Relaxed structures from a DFT study of these cases:
- an O vacancy with added N near the interface of amorphous Al2O3 on amorphous InGaZnO4
- an O vacancy near the interface of amorphous Al2O3 on amorphous InGaZnO4

They can include metastable forms and reference structures, such as a clean host or a free molecule. Learned potentials proposed many of the starting structures, and made any amorphous part.

A periodic cell (Al52Ga20In20NO157Zn20, charge +1), relaxed in r2SCAN:
270
Lattice="11 0 0 0 11 0 0 0 25.6374" pbc="T T T"
O 0.33 10 0.224
Ga 8.328 3.86 0.335
O 7.563 9.496 0.27
In 2.51 3.942 0.432
O 5.669 7.119 0.56
Zn 6.976 0.307 0.653
Zn 3.556 0.59 0.698
Ga 5.648 5.256 1.1
In 3.568 7.498 1.067
In 9.438 9.174 1.085
O 5.813 3.223 1.153
O 8.968 5.421 1.151
In 10.965 6.214 1.236
O 1.42 7.788 1.155
O 3.794 5.368 1.287
O 3.08 2.244 1.633
O 9.024 2.712 1.615
Zn 10.925 2.981 1.577
O 3.371 9.834 1.55
O 0.397 1.071 1.715
Zn 1.493 9.709 1.838
O 0.892 4.505 2.21
O 5.84 0.311 2.322
O 8.813 10.684 2.455
Ga 5.795 2.138 2.571
O 9.646 7.626 2.574
O 6.364 5.562 2.868
Zn 8.447 5.882 3.002
Ga 10.394 0.38 3.076
O 4.299 7.714 3.061
Ga 2.834 2.064 3.424
In 4.29 9.901 3.447
Zn 8.835 2.917 3.517
O 0.416 9.799 3.493
O 1.032 6.753 3.71
O 7.147 2.115 3.832
O 4.589 2.703 3.888
Zn 4.966 4.711 3.993
Ga 1.32 4.899 3.986
Ga 10.747 8.055 3.995
O 2.913 0.378 4.097
In 7.38 10.942 4.112
Zn 2.861 7.151 4.242
O 9.352 4.575 4.279
In 6.016 7.335 4.288
O 1.651 3.033 4.397
O 6.035 9.4 4.429
O 10.106 1.512 4.492
O 3.19 5.228 4.576
O 7.92 6.902 4.981
Zn 1.635 10.243 5.032
O 2.963 8.858 5.11
Ga 5.704 2.428 5.497
O 6.15 4.242 5.543
O 8.764 10.07 5.458
Zn 0.108 2.983 5.67
O 10.659 8.167 5.801
O 6.576 0.895 5.931
O 0.834 4.927 5.906
In 8.256 4.998 5.967
O 5.064 6.844 6.127
In 2.779 4.058 6.383
In 9.764 0.555 6.464
O 4.127 2.335 6.589
In 8.649 8.251 6.579
Zn 0.266 6.548 6.734
O 0.829 10.769 6.727
In 3.856 8.297 6.923
O 9.719 2.625 7.04
Zn 2.708 0.95 7.117
O 1.479 2.546 7.194
O 4.124 10.407 7.3
Zn 5.633 5.39 7.358
O 9.379 6.319 7.384
O 1.734 7.682 7.609
In 6.332 10.823 7.654
O 7.413 4.422 7.792
O 7.028 8.821 7.797
Ga 0.801 9.294 7.87
O 3.986 4.516 8.043
O 8.426 0.404 8.124
In 8.073 2.54 8.492
Ga 4.398 2.711 8.543
O 6.063 1.866 8.63
O 10.111 9.044 8.623
In 0.236 3.044 8.822
Zn 8.511 5.51 9.014
O 4.172 8.322 9.037
O 3.305 1.175 9.131
Ga 3.849 10.223 9.196
O 5.928 6.108 9.254
O 1.934 9.769 9.338
O 10.925 1.129 9.601
O 9.406 3.797 9.642
Zn 2.249 7.605 9.575
In 6.283 8.142 9.641
O 5.658 10.385 9.818
O 1.708 3.872 10.022
In 9.348 10.887 9.957
Zn 1.627 0.507 10.142
Ga 9.992 7.872 10.115
O 8.32 7.049 10.223
Ga 4.686 5.265 10.301
O 4.557 3.398 10.372
O 0.502 6.914 10.402
Zn 6.092 1.26 10.532
O 8.048 1.46 10.584
O 3.202 6.391 10.751
Ga 2.906 2.971 11.187
O 9.787 9.341 11.29
In 1.266 5.32 11.604
O 2.19 1.376 11.735
In 9.165 2.823 11.679
O 3.361 9.314 11.847
Zn 7.525 6.22 11.93
O 5.886 8.462 11.918
O 5.45 5.894 11.992
Ga 4.226 7.478 11.961
O 5.221 1.218 12.227
O 10.918 3.709 12.177
Zn 4.988 10.314 12.327
O 8.127 4.497 12.444
O 2.878 4.205 12.53
O 10.133 1.101 12.786
Ga 0.96 1.249 13.078
Ga 9.803 8.843 13.059
O 8.3 7.683 13.182
Ga 2.268 9.054 13.331
Zn 4.388 4.894 13.425
O 3.293 7.283 13.513
O 0.537 8.18 13.479
Ga 5.949 2.037 13.658
O 0.684 5.517 13.721
Ga 6.695 8.405 13.702
O 7.803 2.176 13.827
Al 10.985 3.951 13.921
O 1.479 10.696 13.918
O 6.262 10.166 13.995
O 5.877 3.824 14.083
Al 7.763 4.045 14.107
O 0.972 2.564 14.35
O 9.498 9.845 14.547
Al 0.652 6.891 14.721
In 9.311 0.968 14.756
O 9.479 3.862 14.909
O 7.481 5.53 15.13
O 3.094 9.186 15.095
O 5.766 7.609 15.195
O 5.335 1.433 15.341
Al 3.692 7.479 15.312
O 4.191 5.668 15.39
Al 6.178 10.906 15.588
O 10.204 7.093 15.708
Al 1.922 10.385 15.65
O 3.085 3.368 15.817
O 2.019 6.74 15.785
Al 5.871 5.632 15.933
Al 9.838 8.881 15.994
Al 1.407 2.497 16.092
Al 2.536 5.027 16.1
O 7.834 0.178 16.172
Al 8.602 6.407 16.196
O 2.227 0.959 16.278
O 10.531 1.807 16.445
Al 4.61 2.725 16.375
O 0.731 4.225 16.422
O 8.215 8.202 16.37
O 0.44 9.599 16.395
Al 9.801 3.464 16.689
O 5.488 9.767 16.72
Al 6.506 8.273 16.833
O 5.757 4.05 16.897
O 8.078 2.627 17.227
O 4.022 7.666 17.284
O 8.758 4.988 17.401
O 6.654 6.475 17.415
Al 7.929 0.967 17.737
O 2.71 10.129 17.67
Al 4.195 9.32 17.818
O 4.297 1.863 17.869
Al 7.214 3.973 17.87
O 2.685 5.186 17.871
Al 2.623 0.993 18.118
O 1.559 2.489 18.091
Al 0.98 9.544 18.105
Al 2.807 6.865 18.314
Al 1.209 4.276 18.424
O 10.311 3.438 18.517
O 6.482 0.437 18.597
O 1.445 7.931 18.592
O 6.85 8.689 18.619
Al 10.907 1.733 18.678
O 0.193 5.767 18.73
O 10.208 9.026 18.658
O 9.339 0.73 18.757
O 0.867 0.157 18.859
Al 9.659 5.043 19.093
Al 7.245 7.062 19.056
O 8.912 6.706 19.303
Al 10.777 7.414 19.279
Al 5.104 1.377 19.363
O 4.569 9.329 19.607
Al 9.486 10.255 19.716
O 3.355 0.817 19.841
Al 6.399 9.986 19.812
N 7.052 3.849 19.853
O 3.527 6.724 19.942
O 6.041 6.505 20.212
O 6.242 2.596 20.262
O 1.811 4.252 20.252
O 0.414 1.885 20.473
O 7.99 10.227 20.577
Al 4.831 7.805 20.732
Al 0.956 0.173 20.751
O 5.541 0.357 20.849
O 2.035 9.724 20.843
O 9.725 4.728 20.861
Al 5.951 4.947 20.969
Al 2.874 5.464 20.975
O 0.096 7.406 21.002
Al 3.72 10.415 20.963
O 10.438 10.348 21.14
Al 1.282 3.023 21.435
O 6.232 8.765 21.405
Al 8.366 3.872 21.499
O 4.319 4.519 21.525
Al 1.637 8.165 21.805
Al 6.593 1.469 21.878
Al 0.054 5.751 21.897
O 3.639 8.312 21.998
O 1.876 6.303 22.135
O 8.243 2.231 22.195
Al 7.59 9.581 22.183
O 7.143 4.894 22.296
O 2.7 2.455 22.419
O 1.02 0.453 22.547
O 0.496 4.036 22.603
O 3.859 10.934 22.752
Al 4.128 3.357 22.891
Al 10.609 10.274 22.933
O 6.878 0.017 23.008
O 5.623 2.436 23.024
O 9.065 9.104 23.047
Al 2.481 0.892 23.299
O 10.048 6.039 23.285
O 0.756 8.857 23.294
O 5.111 6.407 23.362
Al 4.166 7.838 23.61
Al 6.659 5.77 23.767
Al 9.354 7.501 23.844
Al 5.285 10.755 23.797
Al 8.797 1.892 23.93
O 10.026 0.616 24.191
O 7.63 7.185 24.22
Al 0.004 4.169 24.28
O 5.36 9.054 24.256
O 9.322 3.554 24.37
O 4.072 3.492 24.637
O 2.839 7.982 24.73
O 2.176 0.636 24.963
Al 5.726 2.648 24.995
Al 1.065 8.421 25.04
O 7.468 1.922 25.122
O 6.7 4.607 25.113
O 5.163 0.827 25.198
O 0.991 5.271 25.246
Al 6.59 8.225 25.242
O 0.635 2.727 25.302
O 10.273 7.762 25.331
Al 0.476 0.858 25.493

A periodic cell (Al52Ga20In20NO157Zn20, charge +1), relaxed in r2SCAN:
270
Lattice="11 0 0 0 11 0 0 0 25.6374" pbc="T T T"
O 7.593 9.489 0.221
O 0.294 9.914 0.239
Ga 8.295 3.761 0.343
In 2.576 3.942 0.515
Zn 6.997 0.265 0.721
Zn 3.57 0.538 0.706
O 5.694 7.183 0.65
Ga 5.692 5.295 1.097
O 8.965 5.334 1.114
In 3.57 7.505 1.115
In 9.424 9.088 1.073
O 5.854 3.216 1.176
In 10.953 6.14 1.225
O 1.39 7.721 1.158
O 3.841 5.379 1.324
O 9.089 2.656 1.608
O 3.353 9.801 1.599
O 3.09 2.2 1.654
Zn 10.994 2.881 1.669
O 0.419 0.958 1.752
Zn 1.475 9.654 1.86
O 0.934 4.459 2.203
O 5.823 0.284 2.351
O 8.784 10.62 2.439
Ga 5.794 2.115 2.585
O 9.641 7.547 2.554
O 6.39 5.552 2.872
Zn 8.439 5.823 2.98
Ga 10.361 0.298 3.091
O 4.293 7.687 3.108
Ga 2.84 2.027 3.451
Zn 8.853 2.882 3.516
O 0.391 9.727 3.501
In 4.272 9.871 3.501
O 1.042 6.712 3.71
O 7.165 2.088 3.82
O 4.592 2.684 3.898
Zn 4.979 4.697 3.987
Ga 1.332 4.869 3.995
Ga 10.732 7.983 3.994
O 2.901 0.353 4.144
In 7.37 10.921 4.131
O 9.36 4.554 4.26
Zn 2.865 7.116 4.298
In 6.032 7.319 4.308
O 1.627 3.002 4.377
O 10.101 1.471 4.475
O 6.028 9.382 4.463
O 3.197 5.188 4.58
O 7.932 6.89 5.001
Zn 1.601 10.2 5.039
O 2.951 8.838 5.134
O 8.774 10.053 5.45
Ga 5.704 2.427 5.513
O 6.17 4.232 5.528
Zn 0.12 2.954 5.668
O 10.655 8.129 5.793
O 6.564 0.886 5.931
O 0.843 4.91 5.914
In 8.284 4.982 5.97
O 5.044 6.831 6.127
In 2.783 4.059 6.408
In 9.76 0.547 6.462
O 4.13 2.34 6.595
In 8.659 8.243 6.599
O 0.814 10.758 6.722
Zn 0.274 6.532 6.757
In 3.869 8.3 6.946
O 9.704 2.632 7.004
Zn 2.721 0.939 7.115
O 1.483 2.526 7.179
O 4.116 10.408 7.314
Zn 5.647 5.398 7.36
O 9.39 6.301 7.395
O 1.738 7.681 7.607
In 6.326 10.825 7.664
O 7.41 4.428 7.789
O 7.021 8.818 7.792
Ga 0.8 9.291 7.872
O 4 4.524 8.044
O 8.42 0.408 8.106
In 8.071 2.545 8.482
Ga 4.407 2.719 8.55
O 6.065 1.874 8.631
O 10.098 9.039 8.592
In 0.239 3.052 8.799
Zn 8.499 5.516 9.028
O 3.31 1.184 9.137
O 4.179 8.336 9.056
O 5.935 6.127 9.247
Ga 3.853 10.232 9.226
O 1.928 9.771 9.333
O 10.921 1.131 9.559
O 9.418 3.801 9.61
Zn 2.246 7.618 9.572
In 6.298 8.16 9.656
O 5.677 10.403 9.805
In 9.34 10.902 9.938
O 1.719 3.896 9.97
Zn 1.614 0.509 10.128
Ga 9.986 7.888 10.106
O 8.316 7.072 10.219
Ga 4.694 5.288 10.296
O 4.562 3.42 10.371
O 0.493 6.925 10.369
Zn 6.095 1.275 10.55
O 8.049 1.473 10.555
O 3.2 6.408 10.743
Ga 2.896 2.983 11.146
O 9.798 9.372 11.261
In 9.186 2.83 11.642
In 1.262 5.341 11.566
O 2.179 1.396 11.704
O 3.373 9.379 11.81
Ga 4.227 7.519 11.943
O 5.882 8.506 11.926
O 5.438 5.936 11.986
Zn 7.534 6.267 11.962
O 10.952 3.712 12.135
O 5.206 1.245 12.236
O 8.124 4.504 12.333
Zn 4.995 10.347 12.372
O 2.844 4.205 12.496
O 10.137 1.142 12.763
Ga 9.802 8.919 13.045
Ga 0.958 1.3 13.053
O 8.294 7.769 13.156
Ga 2.273 9.107 13.293
Zn 4.352 4.885 13.364
O 0.546 8.245 13.41
O 3.244 7.361 13.469
Ga 5.921 2.046 13.693
O 7.772 2.193 13.749
O 0.672 5.553 13.684
Ga 6.686 8.452 13.727
Al 0.007 3.968 13.879
O 1.492 10.745 13.887
O 5.873 3.867 14.026
Al 7.784 4.053 14.003
O 6.254 10.206 14.05
O 0.994 2.591 14.347
O 9.493 9.956 14.511
Al 0.66 6.954 14.656
In 9.308 1.09 14.751
O 9.486 3.806 14.805
O 7.52 5.595 14.897
O 5.704 7.619 15.129
O 3.079 9.222 15.113
O 4.127 5.682 15.291
Al 3.686 7.501 15.261
O 5.319 1.438 15.375
O 10.179 7.229 15.553
Al 1.897 10.433 15.605
Al 5.861 5.606 15.673
Al 6.209 10.921 15.664
O 3.071 3.382 15.848
O 2.002 6.776 15.761
Al 9.806 8.962 15.936
Al 8.584 6.5 16.048
Al 1.391 2.52 16.107
Al 2.498 5.045 16.084
O 7.845 0.358 16.198
O 2.211 0.971 16.303
O 8.182 8.291 16.329
Al 4.623 2.768 16.402
O 0.713 4.26 16.413
O 0.415 9.668 16.391
O 10.516 1.881 16.451
Al 9.811 3.599 16.661
O 5.765 4.091 16.746
O 5.58 9.736 16.822
Al 6.516 8.123 16.935
O 6.709 6.335 17.142
O 8.979 5.179 17.168
O 8.076 2.912 17.268
O 4.073 7.655 17.301
Al 7.28 4.524 17.625
Al 7.944 1.24 17.726
O 2.744 10.172 17.742
Al 4.207 9.315 17.828
O 4.294 1.938 17.916
O 2.596 5.205 17.875
Al 2.67 1.05 18.126
O 1.552 2.505 18.112
Al 1.003 9.578 18.066
Al 2.848 6.854 18.292
O 10.341 3.452 18.53
Al 1.113 4.31 18.452
O 1.496 7.945 18.476
O 6.507 0.633 18.591
O 9.325 0.78 18.739
Al 10.91 1.748 18.682
O 6.852 8.573 18.701
O 10.207 8.933 18.713
O 0.804 0.127 18.891
O 10.982 5.773 18.852
Al 9.511 4.829 19.321
Al 0.018 7.435 19.292
Al 5.108 1.552 19.458
N 7.585 4.714 19.497
O 8.283 6.178 19.607
Al 6.428 10.132 19.614
O 4.615 9.304 19.653
Al 9.523 10.284 19.665
O 3.36 0.871 19.877
Al 7.076 7.358 19.94
O 3.296 6.793 20.001
O 1.774 4.297 20.304
O 5.71 6.33 20.29
O 0.445 1.874 20.493
O 5.987 2.788 20.463
O 7.987 10.158 20.479
Al 4.675 7.722 20.743
Al 0.961 0.162 20.767
O 5.596 0.302 20.829
Al 6.112 4.616 20.808
O 2.078 9.722 20.86
Al 3.765 10.476 20.948
O 9.903 4.601 21.039
O 0.148 7.405 21.021
Al 2.899 5.439 21.062
O 10.419 10.352 21.14
O 6.505 8.386 21.369
Al 1.294 3.019 21.454
O 4.329 4.532 21.622
Al 6.599 1.638 21.834
Al 1.688 8.163 21.84
Al 0.13 5.721 21.91
O 3.672 8.31 22.067
Al 7.627 9.591 22.123
O 1.884 6.304 22.234
O 8.249 2.333 22.279
O 7.165 4.893 22.32
Al 8.835 4.202 22.407
O 2.7 2.418 22.451
O 1.02 0.408 22.572
O 0.598 4.012 22.717
O 3.894 10.943 22.752
Al 4.124 3.345 22.923
Al 10.612 10.229 22.925
O 6.933 0.031 22.952
O 9.067 9.058 23.01
O 5.605 2.382 23.127
O 9.787 5.945 23.097
Al 2.485 0.851 23.317
O 0.762 8.824 23.302
O 4.998 6.388 23.603
Al 4.156 7.869 23.691
Al 6.567 5.758 23.75
Al 9.28 7.449 23.807
Al 5.344 10.813 23.777
Al 8.757 1.766 23.902
O 10.01 0.536 24.206
O 9.342 3.556 24.195
O 7.579 7.154 24.225
O 5.39 9.092 24.226
Al 0.128 3.945 24.372
O 4.049 3.449 24.689
O 2.832 8.044 24.793
O 2.176 0.547 24.982
Al 5.716 2.632 25.03
Al 1.048 8.379 25.049
O 6.701 4.598 25.113
O 5.215 0.798 25.247
O 7.517 1.951 25.174
Al 6.577 8.228 25.232
O 0.994 5.169 25.262
O 10.268 7.659 25.262
O 0.595 2.577 25.369
Al 0.47 0.745 25.526

A periodic cell (Al52Ga20In20NO157Zn20, charge +1), relaxed in r2SCAN:
270
Lattice="11 0 0 0 11 0 0 0 25.6374" pbc="T T T"
O 7.596 9.53 0.24
O 0.314 9.933 0.224
Ga 8.328 3.788 0.34
In 2.587 3.949 0.49
O 5.697 7.178 0.611
Zn 6.98 0.31 0.679
Zn 3.601 0.555 0.682
Ga 5.692 5.296 1.117
O 8.987 5.356 1.125
In 3.582 7.519 1.083
O 1.409 7.739 1.139
In 9.44 9.114 1.061
O 5.836 3.234 1.173
In 10.973 6.159 1.202
O 3.839 5.392 1.307
O 3.101 2.214 1.637
O 9.104 2.671 1.605
Zn 0.006 2.9 1.648
O 3.371 9.814 1.568
O 0.432 0.98 1.74
Zn 1.494 9.67 1.843
O 0.951 4.473 2.181
O 5.818 0.3 2.312
O 9.656 7.569 2.542
O 8.819 10.625 2.457
Ga 5.798 2.125 2.576
O 6.395 5.562 2.88
Zn 8.46 5.843 2.988
Ga 10.393 0.315 3.094
O 4.31 7.698 3.083
Ga 2.846 2.032 3.434
Zn 8.861 2.882 3.512
O 0.421 9.739 3.494
In 4.288 9.881 3.472
O 1.05 6.717 3.692
O 7.175 2.081 3.804
O 4.598 2.683 3.896
Zn 4.991 4.697 4.003
Ga 1.343 4.873 3.978
Ga 10.749 7.998 3.98
O 2.909 0.353 4.116
In 7.395 10.927 4.122
O 9.362 4.552 4.264
Zn 2.875 7.121 4.26
In 6.037 7.328 4.306
O 1.635 3.004 4.368
O 6.045 9.393 4.433
O 10.115 1.476 4.488
O 3.205 5.194 4.571
O 7.938 6.888 4.993
Zn 1.625 10.202 5.039
O 2.967 8.833 5.118
Ga 5.694 2.414 5.516
O 6.173 4.216 5.537
O 8.775 10.06 5.473
Zn 0.116 2.964 5.67
O 10.661 8.129 5.78
O 6.574 0.883 5.925
O 0.846 4.912 5.894
In 8.278 4.979 5.969
O 5.059 6.824 6.126
In 2.78 4.051 6.394
In 9.77 0.548 6.482
O 4.118 2.324 6.591
In 8.669 8.237 6.594
Zn 0.281 6.532 6.741
O 0.831 10.753 6.726
In 3.862 8.284 6.935
O 9.706 2.629 7.023
Zn 2.704 0.936 7.122
O 1.473 2.535 7.19
O 4.121 10.396 7.3
Zn 5.643 5.388 7.373
O 9.399 6.296 7.389
O 1.735 7.677 7.61
In 6.337 10.809 7.651
O 7.415 4.428 7.794
O 7.025 8.802 7.786
Ga 0.804 9.291 7.886
O 3.99 4.51 8.035
O 8.422 0.402 8.13
In 8.068 2.541 8.494
O 6.059 1.867 8.622
Ga 4.395 2.71 8.552
O 10.105 9.034 8.609
In 0.233 3.038 8.825
Zn 8.522 5.506 9.022
O 4.173 8.318 9.044
O 3.307 1.167 9.132
Ga 3.853 10.218 9.201
O 5.92 6.105 9.264
O 1.935 9.761 9.345
O 10.937 1.1 9.549
O 9.406 3.789 9.641
Zn 2.243 7.601 9.579
In 6.288 8.14 9.645
O 5.674 10.379 9.794
O 1.704 3.877 10.012
In 9.345 10.901 9.972
Ga 9.984 7.878 10.116
Zn 1.629 0.501 10.15
O 8.312 7.055 10.216
Ga 4.685 5.273 10.326
O 4.548 3.406 10.374
O 0.489 6.912 10.389
Zn 6.091 1.245 10.523
O 8.043 1.471 10.579
O 3.193 6.398 10.758
Ga 2.897 2.981 11.188
O 9.777 9.348 11.287
In 1.247 5.323 11.597
O 2.174 1.39 11.732
In 9.142 2.83 11.7
O 3.354 9.344 11.837
Zn 7.512 6.245 11.937
O 5.877 8.476 11.923
O 5.436 5.918 12.002
Ga 4.213 7.498 11.963
O 5.218 1.214 12.21
O 10.91 3.703 12.175
O 8.138 4.531 12.435
Zn 4.98 10.319 12.356
O 2.862 4.219 12.523
O 10.119 1.093 12.772
Ga 0.94 1.275 13.076
Ga 9.791 8.87 13.068
O 8.289 7.708 13.179
Ga 2.258 9.088 13.326
Zn 4.361 4.907 13.435
O 3.27 7.326 13.509
O 0.53 8.209 13.455
Ga 5.949 2.044 13.634
O 0.659 5.539 13.7
Ga 6.685 8.414 13.717
O 7.806 2.196 13.799
Al 10.962 3.973 13.921
O 1.465 10.724 13.918
O 5.874 3.834 13.996
O 6.25 10.173 14.005
Al 7.743 4.074 14.094
O 0.949 2.586 14.348
O 9.484 9.858 14.564
Al 0.642 6.919 14.694
In 9.3 0.987 14.76
O 9.456 3.899 14.903
O 7.457 5.569 15.106
O 3.08 9.219 15.097
O 5.752 7.621 15.209
O 5.313 1.442 15.31
Al 3.657 7.508 15.317
O 4.155 5.701 15.37
Al 6.165 10.923 15.596
O 10.199 7.122 15.68
Al 1.904 10.412 15.652
O 3.048 3.394 15.809
O 1.992 6.764 15.773
Al 5.841 5.691 15.907
Al 9.825 8.896 16.018
Al 1.371 2.518 16.096
Al 2.502 5.052 16.108
O 7.821 0.204 16.17
Al 8.62 6.403 16.168
O 2.211 0.985 16.284
Al 4.583 2.743 16.336
O 10.508 1.835 16.423
O 0.702 4.249 16.429
O 8.205 8.189 16.393
O 0.434 9.617 16.401
Al 9.763 3.493 16.702
O 5.735 4.067 16.746
O 5.484 9.775 16.726
Al 6.498 8.275 16.862
O 8.049 2.665 17.196
O 3.99 7.696 17.291
O 8.748 5.02 17.379
O 6.591 6.47 17.446
Al 7.921 1.013 17.731
O 2.704 10.157 17.693
O 4.302 1.899 17.848
Al 7.148 4.035 17.781
Al 4.191 9.347 17.833
O 2.638 5.216 17.881
Al 2.633 1.033 18.115
O 1.535 2.508 18.1
Al 0.975 9.546 18.111
Al 2.799 6.885 18.337
Al 1.159 4.3 18.434
O 10.274 3.432 18.529
O 6.474 0.456 18.577
O 1.413 7.922 18.6
O 6.817 8.688 18.645
O 10.186 9.017 18.636
O 9.333 0.744 18.743
Al 10.894 1.748 18.707
O 0.112 5.737 18.792
O 0.843 0.156 18.878
Al 7.215 7.053 19.085
Al 9.554 4.981 19.198
Al 10.725 7.395 19.282
Al 5.14 1.457 19.352
O 8.877 6.697 19.36
N 6.838 4.004 19.62
O 4.571 9.385 19.628
Al 9.502 10.266 19.691
O 3.377 0.887 19.836
Al 6.4 10.04 19.809
O 3.543 6.757 19.953
O 6.312 2.663 20.178
O 1.839 4.273 20.279
O 6.077 6.584 20.341
O 0.437 1.894 20.491
O 8.008 10.221 20.547
Al 0.96 0.184 20.759
Al 4.84 7.854 20.763
O 5.598 0.46 20.856
O 9.776 4.707 20.941
O 2.076 9.767 20.854
Al 3.752 10.506 20.942
Al 6.079 4.952 20.983
Al 2.932 5.475 20.989
O 0.112 7.443 21.003
O 10.445 10.351 21.134
Al 1.299 3.04 21.437
O 6.181 8.888 21.474
O 4.391 4.565 21.567
Al 6.703 1.657 21.81
Al 0.084 5.775 21.836
Al 1.672 8.181 21.785
O 3.616 8.29 22.023
O 1.866 6.288 22.135
Al 7.609 9.651 22.169
O 8.316 2.391 22.273
Al 8.869 4.242 22.403
O 7.199 4.95 22.39
O 2.701 2.48 22.458
O 1.022 0.451 22.567
O 0.472 4.014 22.637
O 3.893 10.976 22.737
Al 4.154 3.38 22.893
Al 10.621 10.248 22.919
O 7.001 0.142 23.004
O 5.661 2.476 23.031
O 9.064 9.095 23.027
O 9.792 5.959 23.089
Al 2.491 0.887 23.309
O 0.767 8.838 23.281
O 5.057 6.453 23.494
Al 4.167 7.919 23.638
Al 5.364 10.846 23.732
Al 6.602 5.817 23.816
Al 9.301 7.479 23.791
Al 8.762 1.785 23.901
O 10.021 0.562 24.209
O 9.345 3.587 24.226
Al 0.131 3.97 24.339
O 7.606 7.212 24.254
O 5.379 9.143 24.254
O 4.085 3.497 24.651
O 2.848 8.035 24.762
O 2.192 0.571 24.972
Al 5.742 2.685 25.004
Al 1.066 8.394 25.025
O 6.71 4.627 25.138
O 5.218 0.861 25.186
O 7.522 1.996 25.172
O 1.016 5.186 25.222
Al 6.578 8.278 25.244
O 0.622 2.605 25.342
O 10.288 7.677 25.25
Al 0.485 0.767 25.512
